LaMoO4 (I41/amd)

LaMoO4 was derived from GdMoO4 (I41/amd; itself a constructed crystal) by replacing Gd by La.

Method
We optimised the atoms and lattice with plane-wave PBEsol in our DFT code, keeping the symmetry. For comparison we relaxed it with the machine-learned potential MACE-MPA-0.

Computing times, on virtual CPUs of a shared AMD EPYC server
Method | k-points | One run
PBEsol (our DFT code) | 7×7×7 | 58 s on 2 CPUs
r2SCAN (VASP) | 7×7×7 | not given
HSE06 (our DFT code) | 7×7×7 | 3.2 min on 16 CPUs
HISS (our DFT code) | 4×4×4 | 2.7 min on 4 CPUs
HSE06 (VASP) | 4×4×4 | not given
MACE-MPA-0 | n/a | under 1 s on 1 CPU
PBEsol+DMFT (w2dynamics) | 6×6×6 | not given
One run is the wall time to compute the 12-atom cell from scratch, at fixed geometry with those k-points, plus any analysis of its bands, orbitals and charges, which differs between methods. DMFT's k-points and times are for primitive cells, which can have fewer atoms, and one run covers its bands and all the iterations of its loop.

PBEsol often misses the gap of magnetic compounds like this one. Bulk LaMoO4 was computed with parallel spins. At its relaxed geometry under PBEsol, the lower of two antiparallel starts ends within 15 meV per magnetic atom, so the true order is left open.

Properties
Property | PBEsol | MACE-MPA-0
Formation energy (eV/atom) | −2.611 | n/a
Spin moment per atom (μB) | 0.16 | n/a
Volume per atom (Å³) | 15.91 | 16.86
Bulk modulus (GPa) | n/a | 97
Highest TO phonon at Γ (cm⁻¹) | 834 | 750

It has no band gap in PBEsol. Dynamical mean-field theory (PBEsol+DMFT in w2dynamics; U = 3.7 eV and J = 0.53 eV on Mo d; a static U of 8 eV on O p; no 4f states) describes the paramagnet at 600 K. Such results depend on U and J, and some true Mott insulators stay metals. The paramagnet is a bad metal, in which d electrons of Mo scatter too strongly to form quasiparticles, so it has no mass enhancement. It has unscreened d moments of up to 0.8 μB.

Stability
At 0 K, PBEsol finds it unstable, with imaginary vibration at the zone centre (down to 261i cm⁻¹).

Structure
The crystal is tetragonal, I41/amd (No. 141, origin choice 1), with a = 7.500 Å, c = 6.787 Å. Its sites are O 16h (0.320, 0, 0.069); Mo 4b (0, 0, 1/2); La 4a (0, 0, 0). La has 8 O at 2.44 to 2.55 Å; Mo has 4 O at 1.82 Å.